Relaxed structures from a DFT study of an N vacancy near the interface of pseudomorphic Al0.25Ga0.75N on GaN(0001)

They can include metastable forms and reference structures, such as a clean host or a free molecule. Learned potentials proposed many of the starting structures, and made any amorphous part.

A periodic cell (Al40Ga280N319, charge -1), relaxed in HSE06:
639
Lattice="12.7344 11.0283 0 -12.7344 11.0283 0 0 0 25.7721" pbc="T T T"
N -0.011 1.832 0.709
N -4.787 4.588 0.714
N -1.603 4.589 0.709
N 1.574 4.587 0.696
N 4.763 4.562 0.674
N -6.376 7.349 0.67
N 6.343 7.339 0.652
N -3.196 7.354 0.711
N -0.021 7.353 0.659
N 3.147 7.36 0.674
N -11.15 10.099 0.712
N -7.968 10.104 0.712
N -4.78 10.108 0.714
N -1.603 10.112 0.714
N 1.585 10.107 0.711
N 4.773 10.093 0.719
N 7.94 10.09 0.725
N 11.13 10.1 0.714
N -9.563 12.852 0.658
N -6.374 12.865 0.71
N -3.193 12.874 0.675
N -0.007 12.868 0.717
N 3.183 12.856 0.676
N 6.357 12.858 0.719
N 9.539 12.856 0.67
N -4.791 15.632 0.719
N -1.602 15.619 0.72
N 1.584 15.615 0.718
N 4.77 15.616 0.717
N -3.208 18.373 0.726
N -0.012 18.372 0.672
N 3.176 18.377 0.715
Ga -3.194 3.661 1.339
Ga -0.012 3.67 1.345
Ga 3.167 3.66 1.32
Ga -4.79 6.431 1.339
Ga -1.601 6.433 1.335
Ga 1.567 6.431 1.32
Ga 4.737 6.413 1.27
Ga -6.373 9.183 1.339
Ga -0.009 9.184 1.337
Ga 3.177 9.184 1.348
Ga -11.148 11.941 1.335
Ga -7.971 11.949 1.336
Ga 1.59 11.946 1.343
Ga 7.953 11.934 1.345
Ga 11.128 11.942 1.339
Ga -4.778 11.952 1.341
Ga -1.607 11.955 1.343
Ga -6.377 14.705 1.348
Ga 3.178 14.688 1.345
Ga -1.605 17.462 1.347
Ga 1.578 17.458 1.343
Ga 4.773 17.458 1.34
Ga -0.01 20.205 1.341
Ga 6.353 9.146 1.376
Ga -9.557 9.186 1.352
Ga -3.191 9.19 1.352
Ga 9.539 9.182 1.361
Ga 4.767 11.929 1.355
Ga -3.203 14.709 1.355
Ga -0.011 14.704 1.358
Ga 6.36 14.694 1.356
Ga -4.821 17.472 1.376
N 4.652 6.365 3.169
N 3.147 3.643 3.27
N -3.195 3.665 3.294
N -0.019 3.667 3.294
N -4.787 6.43 3.295
N -1.611 6.431 3.289
N 1.541 6.424 3.27
N 6.359 9.115 3.337
N -9.552 9.186 3.303
N -6.369 9.187 3.295
N -3.189 9.193 3.303
N -0.009 9.192 3.294
N 3.18 9.186 3.297
N 9.549 9.188 3.304
N -11.154 11.934 3.29
N -7.965 11.948 3.292
N 1.589 11.946 3.298
N 4.776 11.914 3.314
N 7.952 11.929 3.297
N 11.133 11.942 3.294
N -4.779 11.954 3.296
N -1.605 11.96 3.3
N -6.374 14.709 3.296
N -3.21 14.725 3.313
N -0.009 14.706 3.309
N 3.182 14.687 3.302
N 6.362 14.692 3.307
N -4.845 17.494 3.338
N -1.608 17.464 3.298
N 1.585 17.455 3.298
N 4.773 17.456 3.297
N -0.004 20.208 3.296
Ga -0.008 1.831 3.93
Ga -4.782 4.589 3.934
Ga -1.605 4.592 3.928
Ga 1.575 4.589 3.917
Ga 4.737 4.57 3.894
Ga 3.14 7.335 3.894
Ga -6.373 7.351 3.936
Ga -3.195 7.353 3.932
Ga -0.023 7.352 3.931
Ga -11.149 10.101 3.933
Ga -7.96 10.111 3.932
Ga -4.78 10.117 3.933
Ga -1.597 10.118 3.933
Ga 1.594 10.104 3.933
Ga 7.945 10.081 3.948
Ga 11.139 10.103 3.937
Ga 3.191 12.845 3.945
Ga 6.365 12.848 3.941
Ga -9.565 12.854 3.932
Ga -6.373 12.877 3.933
Ga -3.196 12.887 3.943
Ga -0.002 12.866 3.937
Ga 9.541 12.854 3.938
Ga -1.605 15.63 3.942
Ga 1.591 15.615 3.937
Ga 4.772 15.615 3.936
Ga -3.214 18.381 3.949
Ga -0.011 18.373 3.941
Ga 3.18 18.375 3.934
Ga 4.797 10.061 3.974
Ga -4.806 15.669 3.974
Ga 6.176 7.243 4.057
N 4.744 4.553 5.848
N 3.128 7.35 5.848
N 0.006 1.843 5.886
N -4.778 4.598 5.891
N -1.595 4.605 5.885
N 1.578 4.594 5.873
N -6.365 7.358 5.891
N -3.19 7.361 5.888
N -0.017 7.36 5.885
N 4.884 10.007 5.929
N -11.13 10.108 5.889
N -7.95 10.12 5.888
N -4.771 10.124 5.89
N -1.589 10.127 5.89
N 1.614 10.106 5.888
N 11.18 10.126 5.891
N 8.027 10.159 5.887
N 3.216 12.831 5.899
N -9.557 12.859 5.885
N -6.359 12.893 5.888
N -3.194 12.913 5.898
N 0.009 12.866 5.892
N 6.375 12.861 5.896
N 9.566 12.885 5.892
N -1.587 15.63 5.897
N 1.605 15.611 5.894
N 4.779 15.62 5.892
N -4.808 15.769 5.929
N -3.103 18.411 5.888
N 0.03 18.378 5.894
N 3.197 18.381 5.89
Ga 4.848 6.478 6.25
Ga -3.18 3.686 6.525
Ga -0.003 3.68 6.518
Ga 3.172 3.678 6.512
Ga -4.776 6.436 6.525
Ga -1.597 6.441 6.522
Ga 1.581 6.431 6.511
Ga -9.539 9.194 6.523
Ga -6.361 9.199 6.523
Ga -3.18 9.201 6.523
Ga 0.011 9.198 6.517
Ga 3.225 9.168 6.512
Ga 9.589 9.21 6.528
Ga -11.141 11.946 6.523
Ga 1.604 11.939 6.525
Ga 4.819 11.877 6.53
Ga -7.951 11.966 6.518
Ga -4.775 11.969 6.524
Ga -1.598 11.972 6.523
Ga 7.976 11.96 6.531
Ga 11.153 11.957 6.526
Ga 0.001 14.704 6.528
Ga 3.198 14.68 6.525
Ga 6.368 14.697 6.528
Ga -6.366 14.756 6.512
Ga -3.219 14.778 6.53
Ga -1.568 17.467 6.532
Ga 1.611 17.454 6.526
Ga 4.782 17.459 6.526
Ga 0.018 20.217 6.527
Ga 6.589 9.016 6.604
Ga -4.813 17.74 6.605
N 4.829 6.466 8.345
N -3.176 3.687 8.483
N 0.005 3.684 8.479
N 3.191 3.689 8.469
N -4.769 6.438 8.482
N -1.585 6.441 8.48
N 1.603 6.438 8.469
N -9.539 9.194 8.483
N -6.36 9.196 8.48
N -3.178 9.197 8.482
N 0.007 9.197 8.475
N 3.196 9.197 8.475
N 9.574 9.203 8.497
N 1.598 11.949 8.482
N 4.786 11.95 8.486
N -11.133 11.954 8.481
N -7.952 11.955 8.476
N -4.771 11.956 8.481
N -1.587 11.954 8.48
N 7.975 11.961 8.491
N 11.155 11.957 8.485
N -6.355 14.715 8.475
N -3.175 14.713 8.486
N 0.007 14.707 8.487
N 3.192 14.703 8.482
N 6.374 14.707 8.487
N -1.57 17.468 8.492
N 1.608 17.462 8.484
N 4.785 17.463 8.482
N 0.017 20.223 8.486
N 6.388 9.225 8.564
N -4.735 17.463 8.565
Ga 0.01 1.846 9.115
Ga -4.769 4.6 9.117
Ga -1.585 4.604 9.115
Ga 1.602 4.605 9.106
Ga 4.791 4.641 9.054
Ga 3.229 7.346 9.054
Ga -6.36 7.358 9.114
Ga -3.177 7.358 9.115
Ga 0.014 7.358 9.105
Ga 6.387 7.364 9.11
Ga -11.131 10.117 9.117
Ga -7.949 10.12 9.113
Ga -4.77 10.12 9.114
Ga -1.583 10.116 9.111
Ga 1.604 10.107 9.108
Ga 4.788 10.115 9.122
Ga 7.984 10.126 9.143
Ga 11.161 10.119 9.123
Ga -9.54 12.881 9.106
Ga -6.363 12.882 9.108
Ga -3.178 12.877 9.109
Ga 0.008 12.867 9.115
Ga 3.194 12.864 9.111
Ga 6.377 12.865 9.12
Ga 9.563 12.877 9.118
Ga -4.763 15.632 9.122
Ga -1.586 15.631 9.12
Ga 1.602 15.624 9.117
Ga 4.781 15.625 9.117
Ga -3.155 18.392 9.143
Ga 0.017 18.385 9.119
Ga 3.195 18.383 9.118
N 4.78 4.613 11.037
N 3.2 7.349 11.037
N 0.009 1.843 11.075
N -4.767 4.602 11.077
N -1.587 4.603 11.074
N 1.6 4.602 11.066
N -6.361 7.357 11.07
N -3.177 7.355 11.074
N 0.008 7.357 11.062
N 6.372 7.355 11.078
N -11.134 10.117 11.076
N -7.949 10.116 11.073
N -4.772 10.117 11.073
N -1.584 10.115 11.071
N 1.596 10.112 11.07
N 4.779 10.119 11.087
N 7.977 10.122 11.1
N 11.16 10.12 11.083
N -9.542 12.874 11.063
N -6.363 12.871 11.069
N -3.176 12.87 11.068
N 0.007 12.866 11.075
N 3.19 12.87 11.069
N 6.375 12.868 11.081
N 9.561 12.875 11.075
N -4.765 15.623 11.087
N -1.586 15.629 11.081
N 1.602 15.628 11.077
N 4.779 15.629 11.077
N -3.163 18.389 11.101
N 0.014 18.386 11.076
N 3.193 18.382 11.076
Ga -3.176 3.681 11.712
Ga 0.009 3.684 11.696
Ga 3.198 3.687 11.69
Ga -4.771 6.439 11.711
Ga -1.581 6.441 11.707
Ga 1.606 6.443 11.69
Ga 4.785 6.44 11.702
Ga -9.542 9.195 11.7
Ga -6.361 9.194 11.709
Ga -3.178 9.196 11.697
Ga 0.007 9.192 11.705
Ga 3.192 9.185 11.686
Ga 6.375 9.193 11.704
Ga 9.567 9.2 11.715
Ga 1.602 11.949 11.707
Ga -11.131 11.957 11.708
Ga -7.954 11.956 11.705
Ga -4.769 11.957 11.706
Ga -1.588 11.952 11.708
Ga 4.779 11.952 11.715
Ga 7.971 11.958 11.72
Ga 11.151 11.956 11.714
Ga -6.368 14.716 11.686
Ga -3.177 14.705 11.714
Ga 0.007 14.706 11.7
Ga 3.19 14.704 11.712
Ga 6.373 14.708 11.701
Ga -4.769 17.467 11.704
Ga -1.576 17.466 11.72
Ga 1.6 17.465 11.714
Ga 4.785 17.466 11.712
Ga 0.012 20.222 11.715
N 0.005 3.681 13.646
N -9.545 9.193 13.65
N -3.18 9.194 13.647
N 3.187 9.189 13.642
N -6.367 14.709 13.641
N -3.179 3.647 13.675
N 3.19 3.647 13.659
N -4.801 6.455 13.673
N -1.557 6.455 13.67
N 1.568 6.456 13.659
N 4.808 6.453 13.668
N -6.363 9.159 13.672
N 0.003 9.159 13.668
N 6.373 9.16 13.673
N 9.56 9.196 13.663
N -11.107 11.969 13.671
N -7.985 11.968 13.669
N -4.742 11.969 13.67
N -1.618 11.967 13.672
N 1.627 11.966 13.671
N 4.749 11.97 13.678
N 7.994 11.972 13.682
N 11.118 11.97 13.677
N -3.178 14.671 13.677
N 0.006 14.706 13.651
N 3.188 14.672 13.675
N 6.371 14.709 13.652
N -4.799 17.482 13.673
N -1.552 17.48 13.682
N 1.568 17.481 13.677
N 4.81 17.482 13.674
N 0.007 20.187 13.678
Ga 0.006 1.845 14.287
Ga -4.773 4.598 14.289
Ga -1.585 4.599 14.286
Ga 1.597 4.6 14.277
Ga 4.78 4.599 14.282
Al -6.363 7.356 14.274
Ga -3.179 7.358 14.286
Al 0.006 7.355 14.266
Ga 3.188 7.356 14.282
Al 6.372 7.356 14.268
Ga -11.135 10.113 14.288
Ga -7.956 10.113 14.286
Ga -4.77 10.113 14.286
Ga -1.589 10.111 14.285
Ga 1.599 10.109 14.282
Ga 4.777 10.109 14.282
Ga 7.964 10.112 14.289
Ga 11.149 10.113 14.294
Al -9.546 12.873 14.267
Ga -6.364 12.874 14.282
Al -3.18 12.869 14.273
Ga 0.005 12.869 14.287
Al 3.187 12.868 14.275
Ga 6.371 12.872 14.291
Al 9.556 12.871 14.278
Ga -4.775 15.626 14.281
Ga -1.585 15.624 14.291
Ga 1.595 15.624 14.29
Ga 4.781 15.625 14.29
Ga -3.178 18.384 14.289
Al 0.007 18.383 14.279
Ga 3.189 18.385 14.29
N 0.002 1.875 16.244
N -4.805 4.58 16.247
N -1.56 4.58 16.244
N 1.563 4.58 16.238
N 4.807 4.579 16.241
N -6.366 7.354 16.171
N -3.182 7.389 16.244
N 0.002 7.354 16.164
N 3.184 7.389 16.241
N 6.369 7.354 16.166
N -11.109 10.094 16.246
N -7.988 10.093 16.244
N -4.744 10.093 16.244
N -1.621 10.093 16.244
N 1.623 10.093 16.242
N 4.745 10.093 16.242
N 7.991 10.094 16.248
N -9.549 12.869 16.165
N -6.366 12.903 16.241
N -3.182 12.867 16.17
N 0.001 12.902 16.245
N 3.184 12.868 16.172
N 6.368 12.904 16.249
N 9.553 12.869 16.174
N -4.805 15.606 16.242
N -1.559 15.607 16.249
N 1.563 15.607 16.248
N 4.807 15.608 16.248
N -3.181 18.416 16.248
N 0.003 18.382 16.175
N 3.186 18.417 16.248
N 11.116 10.094 16.251
Ga -3.182 3.67 16.849
Al 0.002 3.678 16.84
Ga 3.185 3.67 16.842
Ga -4.781 6.439 16.848
Ga -1.583 6.44 16.844
Ga 1.586 6.439 16.842
Ga 4.784 6.439 16.843
Al -9.549 9.192 16.845
Ga -6.366 9.184 16.848
Al -3.183 9.192 16.843
Ga 0.001 9.183 16.844
Al 3.185 9.192 16.84
Ga 6.368 9.183 16.845
Al 9.552 9.191 16.845
Ga -11.133 11.954 16.845
Ga -7.965 11.954 16.844
Ga -4.767 11.953 16.846
Ga -1.598 11.953 16.848
Ga 1.6 11.952 16.847
Ga 4.769 11.952 16.847
Ga 7.967 11.953 16.849
Ga 11.138 11.954 16.85
Al -6.366 14.706 16.84
Ga -3.183 14.697 16.846
Al 0.001 14.705 16.846
Al 6.368 14.706 16.847
Ga -4.782 17.467 16.845
Ga -1.583 17.467 16.85
Ga 4.784 17.467 16.85
Ga 3.185 14.697 16.851
Ga 1.587 17.466 16.851
Ga 0.003 20.212 16.851
N -0.003 3.676 18.732
N -9.552 9.189 18.738
N -3.185 9.191 18.736
N 3.181 9.191 18.733
N 9.549 9.19 18.738
N -6.368 14.704 18.733
N -0.001 14.704 18.739
N 6.365 14.704 18.74
N -3.186 3.638 18.806
N 3.181 3.638 18.8
N -4.81 6.452 18.806
N -1.562 6.452 18.802
N 1.556 6.452 18.8
N 4.806 6.452 18.801
N -6.368 9.152 18.805
N -0.002 9.153 18.802
N 6.365 9.153 18.803
N -11.112 11.965 18.803
N -7.993 11.965 18.802
N -4.744 11.966 18.804
N -1.626 11.966 18.806
N 1.622 11.967 18.805
N 4.741 11.966 18.805
N 7.989 11.966 18.807
N 11.108 11.966 18.807
N -3.185 14.667 18.804
N 3.182 14.667 18.808
N -4.809 17.48 18.803
N -1.561 17.479 18.808
N 1.558 17.479 18.809
N 4.806 17.48 18.808
N -0.001 20.18 18.809
Ga -0.002 1.845 19.408
Ga -4.784 4.591 19.412
Ga -1.587 4.591 19.407
Ga 1.582 4.591 19.403
Ga 4.78 4.59 19.404
Al -6.369 7.352 19.41
Ga -3.186 7.36 19.409
Al -0.003 7.353 19.404
Ga 3.181 7.36 19.404
Al 6.365 7.352 19.405
Ga -11.138 10.104 19.41
Ga -7.967 10.105 19.409
Ga -4.77 10.106 19.41
Ga -1.601 10.106 19.409
Ga 1.596 10.106 19.407
Ga 4.767 10.105 19.407
Ga 7.964 10.104 19.41
Ga 11.133 10.104 19.412
Al -9.553 12.865 19.404
Ga -6.369 12.874 19.406
Al -3.185 12.867 19.409
Ga -0.002 12.874 19.412
Al 3.182 12.865 19.41
Ga 6.365 12.873 19.412
Al 9.548 12.865 19.41
Ga -4.783 15.62 19.407
Ga -1.587 15.619 19.412
Ga 1.583 15.618 19.414
Ga 4.78 15.619 19.413
Ga -3.186 18.388 19.41
Al -0.002 18.379 19.412
Ga 3.182 18.387 19.413
N -6.372 7.35 21.3
N -0.009 7.352 21.293
N 6.362 7.35 21.294
N -9.556 12.861 21.292
N -3.188 12.866 21.299
N 3.18 12.864 21.3
N 9.545 12.863 21.3
N -0.005 18.377 21.302
N -0.006 1.872 21.365
N -4.813 4.574 21.369
N -1.566 4.574 21.365
N 1.552 4.573 21.359
N 4.803 4.572 21.361
N -3.19 7.389 21.367
N 3.177 7.389 21.361
N -11.115 10.087 21.368
N -7.996 10.088 21.367
N -4.748 10.089 21.368
N -1.63 10.091 21.367
N 1.618 10.091 21.364
N 4.739 10.089 21.363
N 7.987 10.088 21.368
N 11.104 10.087 21.37
N -6.371 12.9 21.363
N -0.005 12.903 21.37
N 6.363 12.9 21.37
N -4.811 15.603 21.363
N -1.564 15.603 21.371
N 1.555 15.602 21.372
N 4.803 15.602 21.371
N -3.188 18.416 21.368
N 3.179 18.415 21.37
Ga -3.19 3.664 21.973
Al -0.007 3.673 21.968
Ga 3.176 3.663 21.961
Ga -4.788 6.435 21.973
Ga -1.591 6.436 21.969
Ga 1.575 6.435 21.961
Ga 4.777 6.435 21.964
Al -9.555 9.188 21.974
Ga -6.371 9.18 21.973
Al -3.188 9.189 21.973
Ga -0.005 9.181 21.97
Al 3.179 9.191 21.967
Ga 6.361 9.179 21.971
Al 9.544 9.186 21.978
Ga -11.141 11.948 21.97
Ga -7.971 11.95 21.969
Ga 4.763 11.947 21.976
Ga 7.961 11.946 21.977
Ga 11.129 11.948 21.973
Ga -4.772 11.951 21.973
Ga -1.605 11.952 21.975
Ga 1.595 11.951 21.975
Al -6.369 14.702 21.967
Ga -3.19 14.695 21.976
Al -0.006 14.703 21.978
Ga 3.179 14.692 21.977
Al 6.362 14.7 21.977
Ga -4.788 17.463 21.971
Ga -1.592 17.464 21.978
Ga 1.579 17.463 21.977
Ga 4.778 17.463 21.975
Ga -0.006 20.206 21.975
N -3.193 3.63 23.929
N 3.169 3.627 23.912
N -0.012 3.67 23.86
N -4.818 6.449 23.929
N -1.569 6.449 23.924
N 1.54 6.448 23.913
N 4.796 6.447 23.917
N -6.373 9.148 23.929
N 6.358 9.145 23.923
N -9.557 9.186 23.867
N -3.19 9.189 23.866
N -0.008 9.15 23.925
N 3.176 9.195 23.857
N 9.54 9.184 23.872
N -11.118 11.96 23.924
N -7.999 11.963 23.924
N -4.746 11.965 23.929
N -1.634 11.968 23.931
N 1.619 11.966 23.931
N 4.735 11.96 23.932
N 7.984 11.958 23.934
N 11.099 11.961 23.928
N -6.368 14.699 23.856
N -3.193 14.665 23.931
N -0.008 14.703 23.871
N 3.177 14.659 23.934
N 6.36 14.698 23.87
N -4.819 17.478 23.923
N -1.569 17.479 23.935
N 1.55 17.477 23.933
N 4.803 17.477 23.932
N -0.008 20.173 23.93
Ga -0.009 1.837 24.53
Ga -4.788 4.587 24.534
Ga -1.597 4.588 24.53
Ga 1.577 4.588 24.52
Ga 4.77 4.578 24.508
Al -6.374 7.349 24.543
Al 6.356 7.346 24.535
Ga -3.193 7.355 24.532
Al -0.013 7.351 24.535
Ga 3.164 7.358 24.508
Ga -11.147 10.101 24.533
Ga -7.97 10.104 24.533
Ga -4.777 10.106 24.534
Ga -1.603 10.107 24.534
Ga 1.59 10.105 24.533
Ga 4.767 10.098 24.54
Ga 7.949 10.096 24.545
Ga 11.128 10.1 24.535
Al -9.56 12.859 24.534
Ga -6.373 12.87 24.531
Al -3.191 12.869 24.547
Ga -0.006 12.87 24.538
Al 3.18 12.859 24.549
Ga 6.359 12.864 24.54
Al 9.541 12.859 24.544
Ga -4.79 15.624 24.54
Ga -1.597 15.618 24.541
Ga 1.581 15.616 24.538
Ga 4.773 15.615 24.537
Ga -3.2 18.379 24.545
Al -0.01 18.375 24.546
Ga 3.176 18.381 24.536
